Relaxed surfaces of Bi2Ga4O9 (Pbam)

Miller indices refer to the conventional cell with roughly a = 7.9 Å, b = 8.3 Å, c = 5.9 Å. A slab's termination, or an adsorbate's site, needn't be the most stable one. Unless it was free, the lattice is the bulk crystal's, which may come from another functional.

A (010) slab (12 Bi, 24 Ga and 54 O atoms), relaxed in r2SCAN+rVV10 with the first 38 atoms held:
90
Lattice="5.8858 0 0 0 7.9138 0 0 0 40.6388" pbc="T T F"
Ga 2.943 1.181 15.475
Bi 0 6.559 15.506
O 1.425 4.995 15.82
O 4.461 4.995 15.82
O 1.425 1.038 16.543
O 4.461 1.038 16.543
Bi 0 2.602 16.857
Ga 2.943 5.138 16.888
O 2.943 6.876 17.468
O 0 6.741 17.675
Ga 1.516 0 18.25
Ga 4.369 0 18.25
O 2.943 3.957 18.25
O 0 1.173 18.826
O 2.943 1.038 19.033
Ga 2.943 2.776 19.613
Bi 0 5.312 19.644
O 1.425 6.876 19.958
O 4.461 6.876 19.958
O 1.425 2.919 20.681
O 4.461 2.919 20.681
Bi 0 1.355 20.995
Ga 2.943 6.733 21.026
O 2.943 4.994 21.606
O 0 5.13 21.813
O 2.943 0 22.388
Ga 1.516 3.957 22.388
Ga 4.369 3.957 22.388
O 0 2.784 22.964
O 2.943 2.919 23.171
Ga 2.943 1.181 23.751
Bi 0 6.559 23.782
O 1.425 4.995 24.096
O 4.461 4.995 24.096
O 1.425 1.038 24.819
O 4.461 1.038 24.819
Bi 0 2.602 25.133
Ga 2.943 5.138 25.164
Bi 0 5.979 7.331
O 1.441 4.738 7.971
O 4.445 4.738 7.971
Ga 2.943 5.227 8.851
O 2.943 7.127 9.097
O 0 7.04 9.2
Ga 1.501 0.086 10.048
Ga 4.384 0.086 10.048
O 0 1.229 10.526
O 2.943 1.301 10.47
O 2.943 4.545 10.541
Ga 2.943 2.933 11.332
Bi 0 5.292 11.347
O 1.429 6.946 11.667
O 4.456 6.946 11.667
O 1.429 2.924 12.425
O 4.457 2.924 12.425
Bi 0 1.366 12.699
Ga 2.943 6.713 12.746
O 2.943 5.021 13.404
O 0 5.138 13.488
O 2.943 0.033 14.075
Ga 1.517 3.952 14.122
Ga 4.368 3.952 14.122
O 0 2.803 14.699
O 2.943 2.923 14.916
O 2.943 6.88 25.722
O 0 6.76 25.94
Ga 1.517 7.909 26.517
Ga 4.368 7.909 26.517
O 2.943 3.99 26.564
O 2.943 1.064 27.234
O 0 1.181 27.151
Ga 2.943 2.756 27.893
Bi 0 5.323 27.939
O 1.429 6.881 28.214
O 4.457 6.881 28.214
O 1.429 2.989 28.972
O 4.456 2.989 28.972
Bi 0 1.336 29.291
Ga 2.943 6.89 29.306
O 2.943 0.588 30.098
O 0 5.185 30.113
O 2.943 5.258 30.169
Ga 1.501 4.043 30.591
Ga 4.384 4.043 30.591
O 0 3.083 31.438
O 2.943 3.17 31.542
Ga 2.943 1.27 31.788
O 1.441 0.781 32.668
O 4.445 0.781 32.668
Bi 0 2.022 33.308

A (001) slab (12 Bi, 24 Ga and 54 O atoms), relaxed in r2SCAN+rVV10 with the first 38 atoms held:
90
Lattice="7.9138 0 0 0 8.2761 0 0 0 32.1175" pbc="T T F"
O 1.173 0.575 13.116
Bi 5.312 1.394 13.116
Bi 1.355 2.744 13.116
O 5.13 3.563 13.116
O 2.784 4.714 13.116
Bi 6.559 5.532 13.116
Bi 2.602 6.882 13.116
O 6.741 7.701 13.116
O 6.876 1.708 14.541
O 2.919 2.431 14.541
O 4.995 5.846 14.541
O 1.038 6.569 14.541
Ga 0 0 14.632
Ga 3.957 4.138 14.632
O 3.957 0 16.059
O 1.038 0.783 16.059
Ga 2.776 1.362 16.059
Ga 6.733 2.776 16.059
O 4.994 3.355 16.059
O 0 4.138 16.059
O 2.919 4.921 16.059
Ga 1.181 5.5 16.059
Ga 5.138 6.914 16.059
O 6.876 7.493 16.059
Ga 0 0 17.485
Ga 3.957 4.138 17.485
O 6.876 1.708 17.576
O 2.919 2.431 17.576
O 4.995 5.846 17.576
O 1.038 6.569 17.576
O 1.173 0.575 19.002
Bi 5.312 1.394 19.002
Bi 1.355 2.744 19.002
O 5.13 3.563 19.002
O 2.784 4.714 19.002
Bi 6.559 5.532 19.002
Bi 2.602 6.882 19.002
O 6.741 7.701 19.002
O 1.05 0.373 7.214
O 2.907 4.511 7.214
Bi 1.094 2.439 7.382
Bi 2.863 6.577 7.382
O 7.367 1.946 8.632
O 4.503 6.084 8.632
O 2.792 2.304 8.677
O 1.165 6.442 8.677
Ga 3.72 4.05 8.825
Ga 0.237 8.188 8.825
O 4.98 3.367 10.019
O 6.89 7.505 10.019
Ga 6.746 2.816 10.149
Ga 5.124 6.954 10.149
O 1.179 0.628 10.268
Ga 2.873 1.314 10.27
O 2.778 4.766 10.268
Ga 1.083 5.452 10.27
O 4.102 0.073 10.68
O 7.769 4.211 10.68
O 6.827 1.652 11.608
Ga 3.972 4.133 11.624
O 5.043 5.79 11.608
Ga 7.899 8.271 11.624
O 2.961 2.438 11.73
O 0.996 6.576 11.73
O 6.918 1.7 20.387
O 4.953 5.838 20.387
Ga 0.015 0.005 20.493
O 2.871 2.486 20.51
Ga 3.942 4.143 20.493
O 1.086 6.624 20.51
O 0.145 4.065 21.437
O 3.812 8.203 21.437
Ga 6.83 2.824 21.848
O 5.135 3.51 21.849
Ga 5.04 6.963 21.848
O 6.735 7.648 21.849
Ga 2.789 1.322 21.969
Ga 1.168 5.46 21.969
O 1.024 0.771 22.098
O 2.933 4.909 22.098
Ga 7.677 0.088 23.292
Ga 4.194 4.226 23.292
O 6.749 1.834 23.44
O 5.122 5.972 23.44
O 3.41 2.192 23.486
O 0.546 6.33 23.486
Bi 5.051 1.699 24.735
Bi 6.82 5.838 24.735
O 5.007 3.765 24.904
O 6.864 7.903 24.904
